Relaxed structures from a DFT study of interstitial H near the interface of Si3N4 on Si(001)

They can include metastable forms and reference structures, such as a clean host or a free molecule. Learned potentials proposed many of the starting structures, and made any amorphous part.

A periodic cell (H19N72Si163, charge +1), relaxed in HSE06:
254
Lattice="11.5491 0 0 0 11.5491 0 0.5542 0.4135 28.1478" pbc="T T T"
N 6.869 3.528 0.026
Si 6.563 8.943 0.032
N 11.414 5.008 0.094
N 6.55 10.631 0.11
H 0.097 5.98 0.252
N 4.048 3.94 0.454
N 4.158 0.221 0.56
Si 9.711 0.451 0.794
Si 9.932 4.545 0.976
Si 9.723 8.468 0.957
Si 2.494 3.463 1.137
Si 5.647 3.798 1.207
Si 2.552 11.521 1.229
Si 2.824 7.724 1.339
Si 5.643 11.409 1.402
Si 5.217 7.83 1.55
Si 9.968 2.359 2.215
Si 2.133 5.657 2.336
Si 9.779 6.385 2.363
Si 5.892 5.802 2.503
Si 9.637 10.201 2.476
Si 5.992 1.912 2.57
Si 2.173 9.641 2.576
Si 2.273 1.806 2.698
Si 5.72 9.678 2.926
Si 8.037 2.154 3.721
Si 0.191 6.048 3.69
Si 0.204 2.142 3.784
Si 7.881 6.044 3.761
Si 0.105 9.88 3.762
Si 3.971 5.766 3.879
Si 7.83 9.845 3.947
Si 4.149 1.926 4.053
Si 3.845 9.734 4.219
Si 0.183 4.105 5.103
Si 7.932 4.075 5.11
Si 0.173 7.918 5.128
Si 0.166 0.219 5.192
Si 7.897 0.265 5.225
Si 7.855 7.878 5.229
Si 4.049 3.924 5.296
Si 3.952 7.693 5.306
Si 4.007 0.12 5.494
Si 9.829 4.057 6.511
Si 9.813 7.845 6.535
Si 9.811 0.174 6.604
Si 2.063 4.028 6.556
Si 6.022 4.028 6.553
Si 2.023 7.838 6.601
Si 5.932 7.83 6.586
Si 2.013 0.196 6.687
Si 6.016 0.18 6.684
Si 9.812 2.154 7.913
Si 9.813 5.946 7.933
Si 9.807 9.745 7.936
Si 5.978 2.145 7.973
Si 2.037 2.152 7.98
Si 2.054 5.928 7.953
Si 5.967 5.928 7.953
Si 5.973 9.742 7.964
Si 2.066 9.754 7.965
Si 4.007 2.152 9.286
Si 7.907 2.154 9.312
Si 11.686 2.155 9.345
Si 7.885 5.947 9.308
Si 11.713 5.931 9.334
Si 4.008 5.952 9.28
Si 7.888 9.713 9.325
Si 11.712 9.722 9.34
Si 4.018 9.755 9.293
Si 4.014 0.171 10.566
Si 7.907 0.165 10.562
Si 11.697 0.16 10.591
Si 3.996 4.069 10.677
Si 7.875 4.073 10.716
Si 11.718 4.067 10.745
Si 4.011 7.834 10.703
Si 7.861 7.806 10.751
Si 11.731 7.805 10.758
Si 5.967 0.181 11.86
Si 2.083 11.719 11.902
Si 5.904 4.093 12.048
Si 9.794 11.668 11.95
Si 2.117 4.087 12.103
Si 9.794 4.075 12.087
Si 2.129 7.815 12.144
Si 5.9 7.811 12.124
Si 9.793 7.776 12.109
Si 5.925 2.08 13.224
Si 2.107 2.062 13.277
Si 9.804 2.058 13.252
Si 9.79 9.759 13.341
Si 2.069 9.86 13.323
Si 5.975 9.872 13.27
Si 5.857 5.898 13.616
Si 9.795 5.913 13.598
Si 2.151 5.919 13.655
Si 7.851 2.013 14.512
Si 11.724 2.014 14.576
Si 4.035 2.077 14.611
Si 4.042 10.097 14.557
Si 7.862 9.742 14.668
Si 11.699 9.784 14.7
Si 7.808 5.848 14.933
Si 11.75 5.926 14.997
Si 4.017 6.011 15.238
H 4.024 3.421 15.314
Si 7.857 11.723 15.913
Si 4.113 8.312 15.971
Si 11.633 11.727 16.011
Si 7.837 3.732 16.065
Si 11.714 3.78 16.082
Si 7.77 7.879 16.144
Si 4.015 0.337 16.156
Si 11.822 7.992 16.236
H 9.607 9.822 17.131
Si 9.683 0.676 17.285
Si 9.781 3.139 17.283
Si 9.734 8.332 17.306
Si 1.971 0.257 17.397
Si 3.975 4.285 17.395
Si 5.908 8.57 17.447
Si 2.332 8.714 17.375
Si 6.052 11.72 17.386
Si 6.188 3.211 17.69
Si 1.751 3.301 17.769
N 6.098 10.156 18.179
N 2.099 10.266 18.251
N 1.595 1.642 18.492
N 6.316 1.554 18.468
N 2.748 7.43 18.505
N 5.623 7.392 18.7
N 9.795 3.989 18.872
N 1.273 4.543 18.937
H 6.402 6.774 18.89
H 11.565 7.201 18.86
H 6.84 10.119 18.885
N 6.687 4.343 18.958
N 4.001 5.046 19.235
Si 4.154 6.863 19.359
N 11.132 9.891 19.436
Si 9.93 11.156 19.404
Si 1.334 7.344 19.504
Si 9.821 8.718 19.616
Si 8.243 4.068 19.696
Si 11.294 4.244 19.771
Si 1.241 10.161 19.782
Si 0.772 1.364 20.063
N 8.755 10.077 20.123
N 10.666 0.868 20.238
Si 6.44 1.682 20.226
Si 5.398 4.272 20.165
Si 2.403 4.892 20.244
H 10.046 1.637 20.463
N 1.639 8.731 20.514
N 7.832 2.629 20.634
N 5.112 2.695 20.684
N 0.509 2.933 20.659
N 1.72 6.338 20.784
N 1.594 11.535 20.805
H 4.028 10.295 20.855
N 9.3 7.763 20.986
H 6.165 8.718 20.986
N 8.398 5.053 21.105
N 4.12 7.118 21.117
N 10.945 5.065 21.276
N 6.005 0.563 21.501
H 6.522 5.791 21.535
Si 2.559 7.722 21.504
N 5.758 5.13 21.59
Si 8.366 9.221 21.607
N 3.111 4.375 21.741
Si 9.601 6.16 21.699
N 6.638 9.227 21.729
N 4.005 10.405 21.869
Si 8.321 3.59 22.011
Si 11.256 3.49 22.052
Si 4.898 1.784 22.153
Si 4.277 5.699 22.188
Si 2.664 11.473 22.222
N 3.183 1.578 22.335
Si 5.715 10.574 22.294
N 9.798 2.768 22.382
H 11.601 8.764 22.498
Si 2.519 3.106 22.804
H 11.029 11.576 22.802
N 11.317 7.955 23.036
N 2.426 8.077 23.091
N 0.843 3.055 23.206
N 8.985 9.54 23.228
N 9.297 6.421 23.425
N 8.012 3.805 23.712
N 5.454 2.023 23.802
Si 9.832 8.085 23.831
N 2.106 10.841 23.788
N 10.902 11.53 23.811
N 8.237 0.942 23.86
Si 9.123 2.407 23.911
N 4.237 5.941 23.885
Si 1.12 7.427 23.923
N 6.071 10.815 23.996
N 1.386 5.785 24.073
H 4.442 7.926 24.232
Si 9.243 11.079 24.184
N 3.111 3.53 24.33
Si 2.678 9.253 24.299
Si 6.602 0.873 24.442
H 0.632 5.271 24.52
Si 8.407 5.324 24.488
Si 2.848 5.195 24.734
N 4.31 8.831 24.67
Si 12.008 2.75 24.833
Si 0.813 11.546 24.766
N 7.054 6.29 24.883
Si 5.504 5.639 25.007
N 10.303 2.522 25.065
Si 4.479 2.786 25.054
N 1.413 8.442 25.302
Si 5.571 9.765 25.284
N 1.316 1.49 25.518
N 10.111 8.405 25.546
N 5.238 4.138 25.77
N 11.968 4.093 25.887
N 8.813 10.832 25.852
N 9.132 4.885 26.013
N 11.908 10.719 26.137
N 6.583 1.002 26.18
Si 11.673 9.046 26.249
N 3.937 1.725 26.298
Si 10.329 3.729 26.25
N 6.989 8.833 26.274
Si 6.776 7.069 26.439
Si 8.827 9.222 26.352
N 2.827 5.329 26.47
N 5.197 6.513 26.547
N 4.756 10.573 26.511
Si 2.322 1.714 26.935
Si 5.046 0.626 26.992
H 4.047 10.032 26.984
Si 8.006 11.932 27.03
Si 4.452 5.055 27.059
Si 1.433 4.569 27.154
H 10.287 3.244 27.631
Si 8.591 5.079 27.681
N 7.794 6.578 27.685
Si 12.002 11.079 27.818
N 9.037 1.322 27.896
N 2.079 3.179 27.927
N 11.604 9.255 28.011
N 2.04 11.886 27.989
H 7.764 2.976 28.122
H 8.383 7.311 28.068
H 3.001 8.323 28.056
N 8.845 8.994 28.056

A periodic cell (H19N72Si163, net moment 1 μB), relaxed in HSE06:
254
Lattice="11.5491 0 0 0 11.5491 0 0.5542 0.4135 28.1478" pbc="T T T"
N 6.864 3.532 0.031
Si 6.554 8.942 0.027
N 11.41 5.008 0.099
N 6.548 10.629 0.117
H 0.092 5.982 0.247
N 4.04 3.945 0.46
N 4.153 0.219 0.57
Si 9.706 0.453 0.788
Si 9.925 4.553 0.977
Si 9.712 8.47 0.958
Si 2.486 3.465 1.136
Si 5.639 3.805 1.207
Si 2.546 11.521 1.233
Si 2.816 7.732 1.337
Si 5.64 11.411 1.404
Si 5.207 7.838 1.55
Si 9.961 2.37 2.204
Si 2.125 5.668 2.336
Si 9.771 6.396 2.364
Si 5.883 5.814 2.502
Si 9.628 10.21 2.47
Si 5.984 1.922 2.564
Si 2.166 9.647 2.578
Si 2.267 1.813 2.695
Si 5.713 9.684 2.926
Si 8.028 2.178 3.705
Si 0.185 6.073 3.689
Si 0.199 2.168 3.769
Si 7.872 6.067 3.76
Si 0.097 9.9 3.755
Si 3.963 5.788 3.878
Si 7.823 9.866 3.942
Si 4.143 1.948 4.045
Si 3.839 9.754 4.218
Si 0.178 4.128 5.093
Si 7.924 4.096 5.099
Si 0.165 7.946 5.128
Si 0.163 0.249 5.17
Si 7.886 0.295 5.202
Si 7.85 7.905 5.228
Si 4.042 3.946 5.29
Si 3.946 7.717 5.308
Si 4.001 0.145 5.485
Si 2.057 4.055 6.548
Si 6.017 4.055 6.544
Si 9.823 4.086 6.496
Si 9.807 7.888 6.537
Si 9.805 0.22 6.564
Si 2.017 7.873 6.601
Si 5.928 7.864 6.586
Si 2.005 0.231 6.67
Si 6.011 0.215 6.667
Si 9.806 2.181 7.893
Si 2.046 5.957 7.943
Si 5.965 5.956 7.942
Si 9.807 5.975 7.915
Si 9.801 9.821 7.905
Si 2.031 2.18 7.97
Si 5.973 2.174 7.964
Si 2.06 9.801 7.955
Si 5.969 9.788 7.955
Si 4.002 2.184 9.275
Si 7.908 2.185 9.295
Si 11.675 2.186 9.327
Si 4.003 5.988 9.264
Si 7.885 5.981 9.292
Si 11.702 5.965 9.318
Si 4.014 9.816 9.283
Si 7.895 9.796 9.3
Si 11.695 9.801 9.312
Si 4.01 0.222 10.585
Si 7.885 0.227 10.589
Si 11.707 0.218 10.61
Si 3.993 4.101 10.657
Si 7.878 4.096 10.695
Si 11.705 4.091 10.723
Si 4.009 7.887 10.665
Si 7.894 7.88 10.68
Si 11.693 7.878 10.69
Si 2.095 0.262 11.947
Si 5.943 0.281 11.915
Si 5.91 4.12 12.017
Si 2.078 7.913 12.041
Si 5.949 7.914 12.018
Si 9.791 11.699 11.952
Si 2.104 4.116 12.069
Si 9.79 4.09 12.078
Si 9.789 7.804 12.086
Si 9.799 2.079 13.262
Si 5.87 2.179 13.328
Si 9.786 9.777 13.33
Si 2.063 9.907 13.308
Si 5.973 9.922 13.259
Si 2.142 2.155 13.363
Si 5.939 6.012 13.437
Si 2.073 6.027 13.482
Si 9.795 5.928 13.584
Si 7.848 2.028 14.529
Si 4.036 10.14 14.547
Si 11.718 2.036 14.592
Si 7.859 9.752 14.66
Si 11.696 9.788 14.689
Si 4.016 2.245 14.823
Si 4.022 6.304 14.751
Si 7.794 5.849 14.904
Si 11.766 5.93 14.973
Si 4.11 8.35 15.921
Si 7.85 11.721 15.922
Si 11.631 11.722 16.002
Si 7.84 3.734 16.088
Si 11.736 3.788 16.111
Si 7.772 7.871 16.119
Si 4.008 0.327 16.153
Si 11.829 7.984 16.221
H 4.011 4.998 16.486
Si 3.984 3.511 16.843
H 9.611 9.801 17.128
Si 9.687 0.676 17.285
Si 9.793 3.155 17.283
Si 9.737 8.309 17.293
Si 5.9 8.504 17.431
Si 2.341 8.658 17.377
Si 1.959 11.75 17.407
Si 6.045 11.66 17.407
Si 6.206 3.097 17.711
Si 1.769 3.197 17.799
N 6.079 10.086 18.171
N 2.09 10.211 18.252
N 6.37 1.459 18.511
N 1.531 1.554 18.514
N 2.76 7.395 18.512
H 6.342 6.597 18.711
N 5.628 7.318 18.671
N 9.801 3.969 18.884
H 11.585 7.156 18.868
H 6.806 10.044 18.893
N 6.661 4.275 18.961
N 1.329 4.458 18.965
N 4.017 5.051 19.427
Si 4.165 6.788 19.376
N 11.121 9.863 19.439
Si 9.913 11.125 19.406
Si 1.356 7.299 19.516
Si 9.815 8.685 19.608
Si 8.233 4.033 19.697
Si 11.321 4.203 19.777
Si 1.236 10.116 19.788
Si 0.729 1.306 20.089
N 8.735 10.036 20.107
Si 5.369 4.253 20.189
N 10.626 0.807 20.298
Si 6.447 1.645 20.257
Si 2.473 4.858 20.26
H 10.01 1.58 20.524
N 1.634 8.693 20.527
N 7.834 2.601 20.656
N 5.114 2.656 20.701
N 0.472 2.873 20.675
N 1.748 6.301 20.797
N 1.578 11.489 20.823
H 4.007 10.223 20.887
N 9.301 7.738 20.987
N 8.397 5.031 21.101
H 6.118 8.618 21.085
N 4.155 7.138 21.155
N 10.953 5.038 21.278
N 6.005 0.534 21.537
Si 2.579 7.692 21.513
H 6.529 5.741 21.59
Si 8.352 9.191 21.597
N 5.779 5.066 21.657
Si 9.603 6.131 21.692
N 6.627 9.198 21.747
N 3.093 4.344 21.806
N 3.995 10.379 21.894
Si 8.303 3.58 22.021
Si 11.246 3.465 22.061
Si 4.884 1.762 22.165
Si 4.286 5.675 22.196
Si 2.652 11.447 22.232
Si 5.706 10.547 22.309
N 3.169 1.549 22.363
N 9.783 2.765 22.407
H 11.596 8.725 22.471
Si 2.506 3.082 22.836
H 11.018 11.565 22.806
N 11.308 7.939 23.04
N 2.412 8.06 23.1
N 0.825 3.026 23.224
N 8.976 9.528 23.223
N 9.287 6.405 23.422
N 7.995 3.796 23.728
N 5.439 2.01 23.819
Si 9.821 8.072 23.823
N 2.094 10.823 23.804
N 10.89 11.521 23.815
N 8.223 0.93 23.87
Si 9.105 2.4 23.926
N 4.224 5.928 23.901
Si 1.108 7.408 23.925
N 6.058 10.798 24.014
N 1.369 5.769 24.09
Si 9.231 11.067 24.18
H 4.425 7.908 24.255
Si 2.662 9.232 24.304
Si 6.587 0.859 24.447
N 3.086 3.507 24.371
H 0.613 5.255 24.531
Si 8.397 5.316 24.488
Si 2.836 5.181 24.738
N 4.293 8.814 24.692
Si 11.988 2.732 24.846
Si 0.801 11.531 24.77
N 7.044 6.282 24.892
Si 5.494 5.626 25.011
N 10.282 2.505 25.087
Si 4.469 2.776 25.069
N 1.398 8.422 25.31
Si 5.554 9.752 25.296
N 1.298 1.473 25.534
N 10.097 8.392 25.545
N 5.231 4.128 25.784
N 11.951 4.076 25.902
N 8.805 10.822 25.854
N 9.124 4.886 26.018
N 11.896 10.705 26.141
N 6.573 0.991 26.187
Si 11.66 9.031 26.249
N 3.928 1.711 26.312
Si 10.313 3.72 26.26
N 6.979 8.826 26.283
Si 8.818 9.213 26.35
Si 6.765 7.061 26.443
N 2.815 5.326 26.478
N 4.752 10.558 26.533
N 5.188 6.507 26.555
Si 2.312 1.706 26.939
Si 5.039 0.615 27
H 4.027 10.027 26.992
Si 7.999 11.925 27.029
Si 4.439 5.053 27.061
Si 1.423 4.563 27.157
H 10.264 3.251 27.645
Si 8.585 5.083 27.683
N 7.782 6.578 27.695
Si 11.994 11.069 27.818
N 9.028 1.319 27.894
N 2.071 3.174 27.933
N 11.596 9.246 28.016
N 2.032 11.879 27.997
H 7.753 2.978 28.123
H 8.374 7.313 28.07
H 2.992 8.335 28.056
N 8.836 8.99 28.057

A periodic cell (H19N72Si163, charge -1), relaxed in HSE06:
254
Lattice="11.5491 0 0 0 11.5491 0 0.5542 0.4135 28.1478" pbc="T T T"
N 6.863 3.535 0.03
Si 6.554 8.942 0.028
N 11.409 5.01 0.093
N 6.551 10.629 0.117
H 0.102 5.979 0.251
N 4.039 3.949 0.457
N 4.154 0.219 0.568
Si 9.707 0.455 0.786
Si 9.926 4.558 0.976
Si 9.712 8.47 0.958
Si 2.486 3.47 1.134
Si 5.638 3.811 1.206
Si 2.547 11.524 1.234
Si 2.817 7.74 1.339
Si 5.642 11.415 1.404
Si 5.208 7.844 1.552
Si 9.961 2.376 2.201
Si 2.126 5.677 2.336
Si 9.773 6.401 2.363
Si 5.884 5.82 2.503
Si 9.629 10.214 2.466
Si 5.983 1.929 2.561
Si 2.167 9.655 2.581
Si 2.269 1.821 2.692
Si 5.714 9.691 2.927
Si 8.026 2.193 3.7
Si 0.187 6.085 3.69
Si 0.202 2.182 3.764
Si 7.873 6.079 3.76
Si 0.098 9.913 3.755
Si 3.964 5.8 3.88
Si 7.824 9.878 3.941
Si 4.143 1.96 4.044
Si 3.841 9.766 4.22
Si 0.18 4.14 5.093
Si 7.925 4.109 5.099
Si 0.166 7.96 5.13
Si 0.165 0.266 5.165
Si 7.884 0.312 5.197
Si 7.851 7.919 5.229
Si 4.043 3.958 5.292
Si 3.947 7.73 5.311
Si 4.001 0.16 5.484
Si 2.057 4.071 6.55
Si 6.018 4.071 6.546
Si 9.824 4.104 6.495
Si 9.807 7.908 6.538
Si 9.805 0.247 6.552
Si 2.018 7.888 6.604
Si 5.929 7.88 6.589
Si 2.005 0.248 6.667
Si 6.012 0.232 6.665
Si 9.806 2.2 7.894
Si 2.047 5.973 7.947
Si 5.965 5.972 7.945
Si 9.808 5.994 7.914
Si 9.801 9.856 7.89
Si 2.031 2.195 7.972
Si 5.974 2.189 7.966
Si 2.06 9.821 7.955
Si 5.97 9.808 7.955
Si 4.003 2.204 9.278
Si 7.908 2.208 9.299
Si 11.675 2.208 9.331
Si 4.005 6.006 9.27
Si 7.888 6.002 9.291
Si 11.7 5.988 9.319
Si 4.014 9.835 9.284
Si 7.904 9.826 9.29
Si 11.687 9.831 9.301
Si 4.011 0.243 10.589
Si 7.882 0.25 10.594
Si 11.711 0.241 10.615
Si 3.994 4.117 10.664
Si 7.873 4.119 10.7
Si 11.71 4.113 10.726
Si 4.011 7.91 10.667
Si 7.901 7.913 10.662
Si 11.689 7.914 10.674
Si 5.94 0.309 11.928
Si 2.098 0.289 11.959
Si 5.91 4.165 12.028
Si 2.064 7.936 12.024
Si 5.966 7.937 12
Si 9.792 11.714 11.956
Si 9.79 4.107 12.077
Si 2.104 4.161 12.076
Si 9.79 7.815 12.075
Si 9.799 2.095 13.266
Si 5.864 2.216 13.336
Si 9.787 9.784 13.327
Si 2.074 9.923 13.305
Si 5.963 9.939 13.257
Si 2.149 2.193 13.368
Si 5.881 6.071 13.43
Si 2.132 6.082 13.471
Si 9.796 5.941 13.585
Si 7.845 2.035 14.534
Si 11.723 2.045 14.595
Si 4.037 10.144 14.572
Si 7.855 9.754 14.652
Si 11.702 9.785 14.681
Si 4.015 2.292 14.843
Si 4.022 6.148 14.829
Si 7.765 5.856 14.869
Si 11.796 5.935 14.939
Si 4.101 8.288 15.849
Si 7.848 11.719 15.92
Si 11.633 11.718 15.993
Si 7.826 3.744 16.09
Si 11.751 3.797 16.113
Si 7.761 7.864 16.106
Si 4.006 0.348 16.155
Si 11.837 7.973 16.212
H 4.014 4.922 16.766
Si 3.985 3.445 16.922
H 9.61 9.791 17.136
Si 9.691 0.679 17.277
Si 9.793 3.163 17.27
Si 9.734 8.296 17.274
Si 5.866 8.483 17.394
Si 2.366 8.637 17.353
Si 6.041 11.641 17.408
Si 1.958 11.73 17.405
Si 6.211 3.053 17.727
Si 1.767 3.154 17.815
N 6.061 10.06 18.155
N 2.096 10.19 18.247
N 6.407 1.418 18.531
N 1.494 1.516 18.525
N 2.766 7.381 18.51
H 6.338 6.58 18.676
N 5.627 7.304 18.659
N 9.801 3.958 18.889
H 11.588 7.141 18.865
H 6.796 10.003 18.866
N 6.666 4.25 18.969
N 1.331 4.43 18.977
N 4.023 5.037 19.45
Si 4.171 6.772 19.366
N 11.119 9.853 19.436
Si 9.908 11.113 19.398
Si 1.362 7.288 19.506
Si 9.815 8.67 19.592
Si 8.237 4.016 19.702
Si 11.321 4.184 19.779
Si 1.237 10.098 19.775
Si 0.707 1.278 20.096
N 8.73 10.017 20.096
Si 5.375 4.234 20.191
N 10.606 0.777 20.328
Si 6.458 1.624 20.265
Si 2.474 4.844 20.261
H 9.991 1.554 20.543
N 1.633 8.68 20.526
N 5.12 2.636 20.705
N 7.838 2.588 20.672
N 0.456 2.848 20.681
N 1.75 6.29 20.793
N 1.572 11.469 20.827
H 4.005 10.193 20.892
N 9.307 7.727 20.985
N 8.398 5.021 21.106
H 6.122 8.613 21.078
N 4.159 7.127 21.155
N 10.956 5.025 21.282
Si 2.58 7.678 21.506
N 6.01 0.52 21.55
H 6.528 5.723 21.593
Si 8.356 9.18 21.586
N 5.782 5.045 21.665
Si 9.606 6.121 21.689
N 6.63 9.184 21.75
N 3.088 4.331 21.812
N 3.996 10.366 21.897
Si 8.3 3.574 22.029
Si 11.243 3.454 22.063
Si 4.884 1.748 22.165
Si 4.287 5.662 22.188
Si 2.649 11.434 22.226
Si 5.707 10.533 22.31
N 3.169 1.535 22.368
N 9.78 2.764 22.423
H 11.596 8.703 22.447
Si 2.504 3.069 22.837
H 11.016 11.562 22.805
N 11.309 7.935 23.041
N 2.413 8.051 23.096
N 0.824 3.016 23.229
N 8.976 9.523 23.218
N 9.288 6.399 23.422
N 7.99 3.79 23.738
N 5.438 2.002 23.821
Si 9.82 8.067 23.818
N 2.094 10.814 23.805
N 10.89 11.516 23.814
N 8.222 0.924 23.873
Si 9.102 2.395 23.935
N 4.224 5.919 23.897
Si 1.109 7.401 23.92
N 6.058 10.788 24.017
N 1.368 5.762 24.087
Si 9.231 11.06 24.176
H 4.425 7.901 24.254
Si 2.662 9.224 24.299
Si 6.585 0.85 24.445
N 3.085 3.498 24.373
H 0.611 5.247 24.525
Si 8.398 5.312 24.488
Si 2.837 5.174 24.732
N 4.292 8.806 24.695
Si 11.984 2.724 24.849
Si 0.803 11.524 24.767
N 7.045 6.279 24.893
Si 5.494 5.621 25.006
N 10.279 2.496 25.098
Si 4.469 2.77 25.068
N 1.398 8.414 25.308
Si 5.552 9.745 25.298
N 1.298 1.467 25.535
N 10.096 8.388 25.543
N 5.231 4.124 25.784
N 11.95 4.07 25.902
N 8.807 10.818 25.852
N 9.127 4.885 26.02
N 11.898 10.699 26.139
N 6.573 0.985 26.186
Si 11.661 9.025 26.247
N 3.929 1.707 26.312
Si 10.312 3.717 26.263
N 6.978 8.822 26.283
Si 8.818 9.209 26.348
Si 6.764 7.057 26.441
N 2.814 5.324 26.473
N 4.752 10.552 26.536
N 5.187 6.505 26.551
Si 2.312 1.703 26.938
Si 5.039 0.61 27
H 4.024 10.023 26.994
Si 8 11.922 27.026
Si 4.438 5.051 27.057
Si 1.423 4.561 27.153
H 10.265 3.255 27.651
Si 8.586 5.084 27.683
N 7.781 6.577 27.693
Si 11.995 11.067 27.815
N 9.029 1.319 27.889
N 2.072 3.174 27.93
N 11.596 9.244 28.014
N 2.033 11.877 27.996
H 7.75 2.98 28.122
H 8.37 7.313 28.07
H 2.994 8.345 28.057
N 8.836 8.988 28.055
